Relaxed surfaces of Hf2ZnAl3 (P63/mmc)

Miller indices refer to the conventional cell with roughly a = 5.2 Å, c = 8.5 Å. A slab's termination, or an adsorbate's site, needn't be the most stable one. Unless it was free, the lattice is the bulk crystal's, which may come from another functional.

A (10-10) slab (12 Al, 8 Hf and 4 Zn atoms), relaxed in RPBE:
24
Lattice="5.3154 0 0 0 8.5865 0 0 0 24.2066" pbc="T T F"
Zn 0 4.291 7.861
Al 1.335 6.474 8.302
Al 3.981 6.474 8.302
Al 0 1.955 8.793
Hf 2.658 0.558 9.136
Hf 2.658 3.745 9.107
Al 2.658 6.441 10.547
Hf 0 8.016 10.516
Hf 0 4.887 10.679
Al 1.29 2.179 11.222
Al 4.025 2.179 11.222
Zn 2.658 0.027 12.075
Zn 2.658 4.321 12.131
Al 1.29 6.472 12.985
Al 4.025 6.472 12.985
Hf 0 0.594 13.527
Al 2.658 2.147 13.66
Hf 0 3.723 13.691
Hf 2.658 4.851 15.071
Hf 2.658 8.038 15.1
Al 0 6.248 15.414
Al 1.335 2.181 15.904
Al 3.981 2.181 15.904
Zn 0 8.585 16.346

A (10-10) slab with H added as an adsorbate (24 Al, 1 H, 16 Hf and 8 Zn atoms), relaxed in RPBE with the first 26 atoms held:
49
Lattice="5.3154 8.5865 0 -5.3154 8.5865 0 0 0 24.2066" pbc="T T F"
Zn 0 4.291 6.611
Zn 0 12.878 6.611
Al -3.981 6.474 7.052
Al -1.335 6.474 7.052
Al 1.335 6.474 7.052
Al 3.981 6.474 7.052
Al 0 1.955 7.543
Al 0 10.542 7.543
Hf -2.658 9.144 7.886
Hf 2.658 9.144 7.886
Hf -2.658 12.331 7.857
Hf 2.658 12.331 7.857
Al -2.658 6.441 9.297
Al 2.658 6.441 9.297
Hf 0 8.016 9.266
Hf 0 16.602 9.266
Hf 0 4.887 9.429
Hf 0 13.473 9.429
Al -1.29 2.179 9.972
Al 1.29 2.179 9.972
Al -1.29 10.766 9.972
Al 1.29 10.766 9.972
Zn -2.658 8.614 10.825
Zn 2.658 8.614 10.825
Zn -2.658 4.321 10.881
Zn 2.658 4.321 10.881
Al -1.288 6.468 11.731
Al 1.294 6.473 11.713
Al -1.295 15.06 11.712
Al 1.288 15.054 11.731
Hf 0.001 0.592 12.273
Hf -0.001 9.179 12.272
Hf 0.003 3.731 12.441
Al -2.658 10.734 12.404
Al 2.657 10.739 12.401
Hf -0.003 12.318 12.442
Hf 2.658 4.845 13.808
Hf 2.657 8.043 13.837
Hf -2.658 4.887 13.854
Hf -2.66 8.003 13.878
Al 0.068 6.253 14.126
Al -0.068 14.841 14.123
Al -1.333 2.215 14.643
Al 1.332 10.8 14.644
Al 1.339 2.17 14.652
Al -1.34 10.756 14.651
H -2.66 6.431 15.086
Zn 0.031 8.597 15.073
Zn 5.282 8.599 15.074
